Relaxed surfaces of Ca3BiP (Pm-3m)

Miller indices refer to the conventional cell with roughly a = 5.4 Å. A slab's termination, or an adsorbate's site, needn't be the most stable one. Unless it was free, the lattice is the bulk crystal's, which may come from another functional.

A (110) slab (4 Bi, 12 Ca and 4 P atoms), relaxed in r2SCAN+rVV10 with the first 8 atoms held:
20
Lattice="5.3856 0 0 0 7.6164 0 0 0 30.2528" pbc="T T F"
Bi 0 0 13.222
Ca 0 3.808 13.222
P 2.693 3.808 13.222
Ca 2.693 1.904 15.126
Ca 2.693 5.712 15.126
Ca 0 0 17.03
P 2.693 0 17.03
Bi 0 3.808 17.03
Ca 2.693 2.608 8.323
P 2.693 0.056 9.22
Ca 0 0.027 9.714
Bi 0 3.625 9.78
Ca 2.693 5.393 10.936
Ca 2.693 1.499 11.672
Ca 2.693 5.307 18.581
Ca 2.693 1.585 19.316
Ca 0 3.835 20.539
Bi 0 7.433 20.472
P 2.693 3.864 21.033
Ca 2.693 6.416 21.93

A (110) slab (4 Bi, 12 Ca and 4 P atoms), relaxed in r2SCAN+rVV10 with the first 10 atoms held:
20
Lattice="5.3856 0 0 0 7.6164 0 0 0 28.3487" pbc="T T F"
Bi 0 0 11.318
Ca 0 3.808 11.318
P 2.693 3.808 11.318
Ca 2.693 1.904 13.222
Ca 2.693 5.712 13.222
Ca 0 0 15.126
P 2.693 0 15.126
Bi 0 3.808 15.126
Ca 2.693 1.904 17.03
Ca 2.693 5.712 17.03
Ca 0 0 7.162
P 2.693 0 7.275
Bi 0 3.808 8.087
Ca 2.693 1.939 9.212
Ca 2.693 5.678 9.212
Ca 0 3.808 18.56
Bi 0 0 19.055
P 2.693 3.808 19.077
Ca 2.693 1.751 20.817
Ca 2.693 5.866 20.817

A (100) slab (3 Bi, 9 Ca and 3 P atoms), relaxed in r2SCAN+rVV10 with the first 5 atoms held:
15
Lattice="5.3856 0 0 0 5.3856 0 0 0 28.484" pbc="T T F"
Bi 0 0 12.896
Ca 2.693 2.693 12.896
Ca 2.693 0 15.588
Ca 0 2.693 15.588
P 2.693 2.693 15.588
Ca 2.693 2.693 7.449
Bi 0 0 7.911
Ca 2.693 0 10.037
Ca 0 2.693 10.037
P 2.693 2.693 10.199
Ca 2.693 2.693 18.3
Bi 0 0 18.511
Ca 2.693 0 20.684
Ca 0 2.693 20.684
P 2.693 2.693 21.196

A (310) slab (14 Bi, 42 Ca and 14 P atoms), relaxed in r2SCAN+rVV10 with the first 26 atoms held:
70
Lattice="10.7712 0 0 0 17.0308 0 0 0 26.9415" pbc="T T F"
Ca 0 5.109 11.768
P 2.693 5.109 11.768
Ca 5.386 5.109 11.768
P 8.078 5.109 11.768
Bi 0 13.625 11.768
Bi 5.386 13.625 11.768
Ca 2.693 2.555 12.619
Ca 8.078 2.555 12.619
Ca 2.693 11.07 12.619
Ca 8.078 11.07 12.619
Ca 0 0 13.471
P 2.693 0 13.471
Ca 5.386 0 13.471
P 8.078 0 13.471
Bi 0 8.515 13.471
Bi 5.386 8.515 13.471
Ca 2.693 5.961 14.322
Ca 8.078 5.961 14.322
Ca 2.693 14.476 14.322
Ca 8.078 14.476 14.322
Bi 0 3.406 15.174
Bi 5.386 3.406 15.174
Ca 0 11.922 15.174
P 2.693 11.922 15.174
Ca 5.386 11.922 15.174
P 8.078 11.922 15.174
Ca 2.693 8.297 7.825
P 8.078 15.341 8.28
P 2.693 15.451 8.265
Ca 2.693 1.117 8.452
Ca 5.448 15.657 8.698
Ca 10.708 15.657 8.698
Bi 0.137 6.74 8.857
Bi 5.249 6.74 8.857
Ca 2.693 4.794 9.125
Ca 8.078 4.143 9.207
Ca 2.693 12.956 9.569
Ca 8.078 13.063 9.739
P 2.693 10.237 9.82
P 8.078 10.328 9.932
Bi 0.084 1.743 10.292
Bi 5.301 1.743 10.292
Ca 5.429 9.873 10.256
Ca 10.728 9.873 10.256
Ca 8.078 7.586 10.432
Ca 8.078 16.767 10.642
Ca 2.693 15.934 11.066
Ca 2.693 7.748 11.246
Ca 8.078 9.282 15.695
Ca 8.078 1.097 15.876
Ca 2.693 0.264 16.3
Ca 2.693 9.445 16.51
Bi 5.47 15.287 16.65
Bi 10.687 15.287 16.65
Ca 0.043 7.158 16.686
Ca 5.342 7.158 16.686
P 2.693 6.703 17.01
P 8.078 6.794 17.122
Ca 2.693 3.968 17.202
Ca 8.078 4.075 17.373
Ca 2.693 12.888 17.734
Ca 8.078 12.236 17.816
Bi 5.523 10.291 18.085
Bi 10.634 10.291 18.085
Ca 0.063 1.373 18.243
Ca 5.323 1.373 18.243
Ca 8.078 15.914 18.489
P 8.078 1.58 18.676
P 2.693 1.69 18.662
Ca 8.078 8.734 19.117

A (210) slab (6 Bi, 18 Ca and 6 P atoms), relaxed in r2SCAN+rVV10 with the first 10 atoms held:
30
Lattice="5.3856 0 0 0 12.0426 0 0 0 28.2668" pbc="T T F"
Ca 2.693 3.613 12.327
Bi 0 9.634 12.327
Ca 0 1.204 13.531
P 2.693 1.204 13.531
Ca 2.693 7.226 13.531
Bi 0 4.817 14.736
Ca 2.693 10.838 14.736
Ca 2.693 2.409 15.94
Ca 0 8.43 15.94
P 2.693 8.43 15.94
Bi 0 7.261 8.027
Ca 2.693 5.477 8.407
Ca 0 10.458 8.494
Ca 2.693 1.661 8.626
P 2.693 11.057 8.613
Ca 2.693 8.455 9.745
Bi 0 2.538 10.199
Ca 0 5.986 10.985
P 2.693 6.039 11.129
Ca 2.693 11.587 11.324
Ca 2.693 5.837 16.786
Bi 0 0.176 17.073
Ca 0 3.669 18.028
P 2.693 3.616 18.644
Ca 2.693 9.221 18.571
Ca 2.693 0.78 19.106
Bi 0 7.13 19.173
Ca 2.693 5.783 20.319
Ca 0 10.206 20.795
P 2.693 10.744 20.871
